Relaxed structures: BaSrCdAs2

Films of BaSrCdAs2 with (100) faces were cut to different thicknesses. Each has the bulk's composition, and bare surfaces. Indices refer to the conventional cell of the ordered crystal (Cmc21). The in-plane lattice was held at the bulk's, and all atoms relaxed.

BaSrCdAs2 (Cmc21), relaxed in HSE06:
{"group": "Cmc2_1", "cell": {"a": 4.546, "b": 17.626, "c": 7.652}, "sites": [["As", "4a", 0, 0.1683, 0.4219], ["As", "4a", 0, 0.4411, 0.4644], ["Ba", "4a", 0, 0.2025, 0.001], ["Cd", "4a", 0, 0.4067, 0.8292], ["Sr", "4a", 0, 0.0313, 0.6705]]}

BaSrCdAs2 (Cmc21), relaxed in r2SCAN+D3(BJ)-ATM:
{"group": "Cmc2_1", "cell": {"a": 4.532, "b": 17.591, "c": 7.556}, "sites": [["As", "4a", 0, 0.1684, 0.0752], ["As", "4a", 0, 0.441, 0.0365], ["Ba", "4a", 0, 0.2023, 0.5029], ["Cd", "4a", 0, 0.4065, 0.6698], ["Sr", "4a", 0, 0.0306, 0.8285]]}

The (100) surface of BaSrCdAs2 (Cmc21), 4.5 Å film, relaxed in HSE06:
20
Lattice="7.6522 0 0 0 17.6259 0 0 0 15.2483" pbc="T T F"
Sr 1.035 7.231 4.407
Sr 4.861 10.395 4.407
As 3.665 7.819 5.433
As 7.491 9.806 5.433
As 7.203 5.245 6.062
As 3.376 12.38 6.062
Ba 4.053 4.74 6.343
Cd 6.136 7.654 6.265
Cd 2.31 9.972 6.265
Ba 0.227 12.886 6.343
Ba 0.227 4.073 8.905
Ba 4.053 13.552 8.905
Cd 2.31 1.159 8.984
Cd 6.136 16.467 8.984
As 3.376 3.567 9.187
As 7.203 14.058 9.187
As 7.491 0.993 9.816
As 3.665 16.632 9.816
Sr 4.861 1.582 10.841
Sr 1.035 16.044 10.841

The (100) surface of BaSrCdAs2 (Cmc21), 4.5 Å film, relaxed in PBEsol:
20
Lattice="7.5318 0 0 0 17.3719 0 0 0 15.2483" pbc="T T F"
Sr 1.02 7.16 4.469
Sr 4.786 10.212 4.469
As 3.591 7.697 5.586
As 7.357 9.675 5.586
As 7.111 5.119 6.055
As 3.345 12.252 6.055
Ba 3.972 4.627 6.334
Cd 6.05 7.495 6.338
Cd 2.284 9.877 6.338
Ba 0.206 12.745 6.334
Cd 2.284 1.191 8.911
Ba 0.206 4.059 8.914
Ba 3.972 13.313 8.914
Cd 6.05 16.181 8.911
As 3.345 3.567 9.193
As 7.111 13.805 9.193
As 7.357 0.989 9.662
As 3.591 16.383 9.662
Sr 4.786 1.526 10.78
Sr 1.02 15.846 10.78

The (100) surface of BaSrCdAs2 (Cmc21), 4.5 Å film, relaxed in r2SCAN:
20
Lattice="7.6323 0 0 0 17.6535 0 0 0 15.2483" pbc="T T F"
Sr 1.033 7.255 4.405
Sr 4.849 10.398 4.405
As 3.651 7.833 5.463
As 7.467 9.821 5.463
As 7.199 5.246 6.055
As 3.383 12.407 6.055
Ba 4.027 4.733 6.332
Cd 6.123 7.646 6.259
Cd 2.307 10.008 6.259
Ba 0.211 12.92 6.332
Ba 0.211 4.093 8.917
Ba 4.027 13.56 8.917
Cd 2.307 1.181 8.989
Cd 6.123 16.472 8.989
As 3.383 3.58 9.193
As 7.199 14.073 9.193
As 7.467 0.994 9.785
As 3.651 16.659 9.785
Sr 4.849 1.572 10.844
Sr 1.033 16.082 10.844

The (100) surface of BaSrCdAs2 (Cmc21), 4.5 Å film, relaxed in r2SCAN+D3(BJ)-ATM:
20
Lattice="7.5561 0 0 0 17.5894 0 0 0 15.2483" pbc="T T F"
Sr 1.019 7.238 4.388
Sr 4.797 10.351 4.388
As 3.613 7.801 5.491
As 7.391 9.788 5.491
As 7.149 5.204 6.042
As 3.371 12.386 6.042
Ba 3.957 4.699 6.321
Cd 6.075 7.602 6.29
Cd 2.297 9.988 6.29
Ba 0.179 12.891 6.321
Ba 0.179 4.096 8.927
Ba 3.957 13.493 8.927
Cd 2.297 1.193 8.959
Cd 6.075 16.396 8.959
As 3.371 3.591 9.206
As 7.149 13.999 9.206
As 7.391 0.994 9.758
As 3.613 16.596 9.758
Sr 4.797 1.557 10.861
Sr 1.019 16.033 10.861

The (100) surface of BaSrCdAs2 (Cmc21), 6.7 Å film, relaxed in HSE06:
30
Lattice="7.6522 0 0 0 17.6259 0 0 0 17.4966" pbc="T T F"
As 6.805 6.397 6.223
As 2.979 11.229 6.223
Cd 2.419 1.073 6.38
Cd 6.245 16.553 6.38
As 7.466 1.232 6.472
Ba 4.007 4.954 6.508
Ba 0.18 12.672 6.508
As 3.64 16.393 6.472
Sr 1.287 8.488 6.756
Sr 5.113 9.138 6.756
Sr 5.175 0.659 8.748
As 3.292 2.893 8.748
Ba 0.21 3.542 8.748
Cd 6.385 6.784 8.748
As 3.422 7.363 8.748
As 7.248 10.263 8.748
Cd 2.559 10.842 8.748
Ba 4.036 14.084 8.748
As 7.118 14.733 8.748
Sr 1.349 16.967 8.748
Sr 1.287 8.488 10.741
Sr 5.113 9.138 10.741
As 7.466 1.232 11.025
Ba 4.007 4.954 10.989
Ba 0.18 12.672 10.989
As 3.64 16.393 11.025
Cd 2.419 1.073 11.117
Cd 6.245 16.553 11.117
As 6.805 6.397 11.274
As 2.979 11.229 11.274

The (100) surface of BaSrCdAs2 (Cmc21), 6.7 Å film, relaxed in PBEsol:
30
Lattice="7.5318 0 0 0 17.3719 0 0 0 17.4966" pbc="T T F"
As 6.706 6.273 6.245
As 2.94 11.099 6.245
Cd 2.415 1.142 6.483
As 7.34 1.199 6.496
Ba 3.914 4.873 6.508
Ba 0.148 12.499 6.508
As 3.575 16.173 6.496
Cd 6.181 16.23 6.483
Sr 1.274 8.364 6.769
Sr 5.04 9.008 6.769
Sr 5.114 0.653 8.748
As 3.233 2.862 8.748
Ba 0.171 3.506 8.748
Cd 6.275 6.689 8.748
As 3.375 7.244 8.748
As 7.141 10.128 8.748
Cd 2.509 10.683 8.748
Ba 3.937 13.865 8.748
As 6.999 14.51 8.748
Sr 1.348 16.719 8.748
Sr 1.274 8.364 10.728
Sr 5.04 9.008 10.728
Cd 2.415 1.142 11.014
As 7.34 1.199 11.001
Ba 3.914 4.873 10.989
Ba 0.148 12.499 10.989
As 3.575 16.173 11.001
Cd 6.181 16.23 11.014
As 6.706 6.273 11.251
As 2.94 11.099 11.251

The (100) surface of BaSrCdAs2 (Cmc21), 6.7 Å film, relaxed in r2SCAN:
30
Lattice="7.6323 0 0 0 17.6535 0 0 0 17.4966" pbc="T T F"
As 6.797 6.394 6.233
As 2.981 11.259 6.233
Cd 2.424 1.1 6.417
Cd 6.24 16.553 6.417
As 7.447 1.221 6.479
Ba 3.978 4.947 6.482
Ba 0.162 12.707 6.482
As 3.631 16.433 6.479
Sr 1.285 8.505 6.77
Sr 5.102 9.148 6.77
Sr 5.172 0.665 8.748
As 3.29 2.901 8.748
Ba 0.195 3.561 8.748
Cd 6.354 6.774 8.748
As 3.411 7.358 8.748
As 7.227 10.295 8.748
Cd 2.538 10.88 8.748
Ba 4.012 14.092 8.748
As 7.106 14.753 8.748
Sr 1.356 16.988 8.748
Sr 1.285 8.505 10.726
Sr 5.102 9.148 10.726
As 7.447 1.221 11.017
Ba 3.978 4.947 11.014
Ba 0.162 12.707 11.014
As 3.631 16.433 11.017
Cd 2.424 1.1 11.079
Cd 6.24 16.553 11.079
As 6.797 6.394 11.264
As 2.981 11.259 11.264

The (100) surface of BaSrCdAs2 (Cmc21), 6.7 Å film, relaxed in r2SCAN+D3(BJ)-ATM:
30
Lattice="7.5561 0 0 0 17.5894 0 0 0 17.4966" pbc="T T F"
As 6.757 6.348 6.238
As 2.979 11.242 6.238
Cd 2.396 1.108 6.416
Cd 6.174 16.481 6.416
As 7.346 1.229 6.477
Ba 3.925 4.919 6.474
Ba 0.147 12.67 6.474
As 3.568 16.36 6.477
Sr 1.292 8.477 6.762
Sr 5.07 9.113 6.762
Sr 5.114 0.647 8.748
As 3.258 2.893 8.748
Ba 0.168 3.562 8.748
Cd 6.3 6.759 8.748
As 3.392 7.336 8.748
As 7.17 10.253 8.748
Cd 2.522 10.83 8.748
Ba 3.946 14.027 8.748
As 7.036 14.696 8.748
Sr 1.336 16.942 8.748
Sr 1.292 8.477 10.735
Sr 5.07 9.113 10.735
As 7.346 1.229 11.019
Ba 3.925 4.919 11.023
Ba 0.147 12.67 11.023
As 3.568 16.36 11.019
Cd 2.396 1.108 11.081
Cd 6.174 16.481 11.081
As 6.757 6.348 11.259
As 2.979 11.242 11.259

The (100) surface of BaSrCdAs2 (Cmc21), 9.0 Å film, relaxed in HSE06:
40
Lattice="7.6522 0 0 0 17.6259 0 0 0 19.7448" pbc="T T F"
As 6.912 6.296 6.297
As 3.086 11.33 6.297
Cd 2.357 1.203 6.605
Ba 4.012 5.104 6.567
Sr 1.375 8.442 6.624
Sr 5.201 9.184 6.624
Ba 0.186 12.522 6.567
Cd 6.184 16.423 6.605
As 7.374 1.132 6.656
As 3.548 16.494 6.656
Ba 0.088 3.703 8.484
Ba 3.914 13.923 8.484
As 3.23 3 8.678
As 3.547 7.628 8.653
As 7.373 9.998 8.653
As 7.056 14.625 8.678
Cd 6.339 7.051 8.781
Cd 2.512 10.575 8.781
Sr 5.124 0.682 8.876
Sr 1.298 16.944 8.876
Sr 1.298 8.131 10.869
Sr 5.124 9.495 10.869
Cd 2.512 1.762 10.963
Cd 6.339 15.864 10.963
As 7.373 1.185 11.092
As 7.056 5.813 11.067
As 3.23 11.813 11.067
As 3.547 16.441 11.092
Ba 3.914 5.11 11.261
Ba 0.088 12.516 11.261
Sr 5.201 0.371 13.121
Cd 6.184 7.61 13.139
As 3.548 7.681 13.089
As 7.374 9.945 13.089
Cd 2.357 10.016 13.139
Sr 1.375 17.255 13.121
Ba 0.186 3.709 13.177
Ba 4.012 13.917 13.177
As 3.086 2.517 13.448
As 6.912 15.109 13.448

The (100) surface of BaSrCdAs2 (Cmc21), 9.0 Å film, relaxed in PBEsol:
40
Lattice="7.5318 0 0 0 17.3719 0 0 0 19.7448" pbc="T T F"
As 6.812 6.18 6.316
As 3.046 11.192 6.316
Ba 3.92 5.026 6.592
Sr 1.364 8.326 6.619
Sr 5.13 9.046 6.619
Ba 0.154 12.346 6.592
As 7.245 1.11 6.693
Cd 2.336 1.24 6.697
Cd 6.102 16.132 6.697
As 3.479 16.262 6.693
Ba 0.07 3.659 8.496
Ba 3.836 13.713 8.496
As 3.186 2.986 8.723
As 3.49 7.523 8.658
As 7.256 9.849 8.658
As 6.952 14.386 8.723
Cd 6.256 6.974 8.773
Cd 2.49 10.398 8.773
Sr 5.045 0.673 8.899
Sr 1.279 16.699 8.899
Sr 1.279 8.013 10.846
Sr 5.045 9.359 10.846
Cd 2.49 1.712 10.971
As 6.952 5.7 11.022
As 3.186 11.672 11.022
Cd 6.256 15.66 10.971
As 7.256 1.163 11.087
As 3.49 16.209 11.087
Ba 3.836 5.027 11.249
Ba 0.07 12.345 11.249
Cd 6.102 7.446 13.047
Cd 2.336 9.926 13.047
Sr 5.13 0.36 13.126
As 3.479 7.576 13.052
As 7.245 9.796 13.052
Sr 1.364 17.012 13.126
Ba 0.154 3.66 13.153
Ba 3.92 13.712 13.153
As 3.046 2.506 13.429
As 6.812 14.866 13.429

The (100) surface of BaSrCdAs2 (Cmc21), 9.0 Å film, relaxed in r2SCAN:
40
Lattice="7.6323 0 0 0 17.6535 0 0 0 19.7448" pbc="T T F"
As 6.904 6.298 6.294
As 3.088 11.355 6.294
Ba 3.988 5.09 6.54
Ba 0.172 12.563 6.54
Cd 2.352 1.213 6.626
Sr 1.378 8.458 6.624
Sr 5.194 9.195 6.624
Cd 6.169 16.441 6.626
As 7.349 1.126 6.657
As 3.533 16.527 6.657
Ba 0.079 3.707 8.485
Ba 3.895 13.947 8.485
As 3.538 7.629 8.647
As 7.354 10.025 8.647
As 3.233 3.004 8.688
As 7.049 14.649 8.688
Cd 6.32 7.05 8.772
Cd 2.504 10.603 8.772
Sr 5.111 0.674 8.889
Sr 1.295 16.98 8.889
Sr 1.295 8.153 10.855
Sr 5.111 9.5 10.855
Cd 2.504 1.776 10.973
Cd 6.32 15.877 10.973
As 7.354 1.198 11.098
As 7.049 5.823 11.057
As 3.233 11.831 11.057
As 3.538 16.455 11.098
Ba 3.895 5.12 11.26
Ba 0.079 12.533 11.26
Sr 5.194 0.368 13.12
Cd 6.169 7.614 13.119
As 3.533 7.701 13.088
Cd 2.352 10.04 13.119
As 7.349 9.953 13.088
Sr 1.378 17.285 13.12
Ba 0.172 3.737 13.205
Ba 3.988 13.917 13.205
As 3.088 2.528 13.45
As 6.904 15.125 13.45

The (100) surface of BaSrCdAs2 (Cmc21), 9.0 Å film, relaxed in r2SCAN+D3(BJ)-ATM:
40
Lattice="7.5561 0 0 0 17.5894 0 0 0 19.7448" pbc="T T F"
As 6.848 6.262 6.296
As 3.07 11.327 6.296
Ba 3.923 5.066 6.531
Ba 0.145 12.523 6.531
Cd 2.338 1.223 6.63
Sr 1.371 8.436 6.62
Sr 5.149 9.154 6.62
Cd 6.116 16.366 6.63
As 7.264 1.13 6.652
As 3.486 16.46 6.652
Ba 0.059 3.689 8.496
Ba 3.837 13.9 8.496
As 3.214 2.999 8.695
As 3.501 7.598 8.652
As 7.279 9.992 8.652
As 6.992 14.591 8.695
Cd 6.267 7.025 8.77
Cd 2.489 10.564 8.77
Sr 5.064 0.658 8.889
Sr 1.286 16.931 8.889
Sr 1.286 8.137 10.856
Sr 5.064 9.453 10.856
Cd 2.489 1.77 10.975
As 6.992 5.796 11.05
As 3.214 11.793 11.05
Cd 6.267 15.82 10.975
As 7.279 1.197 11.093
As 3.501 16.392 11.093
Ba 3.837 5.105 11.249
Ba 0.059 12.484 11.249
Sr 5.149 0.359 13.125
Cd 6.116 7.571 13.115
As 3.486 7.665 13.093
As 7.264 9.924 13.093
Cd 2.338 10.018 13.115
Sr 1.371 17.231 13.125
Ba 0.145 3.728 13.214
Ba 3.923 13.861 13.214
As 3.07 2.533 13.449
As 6.848 15.057 13.449
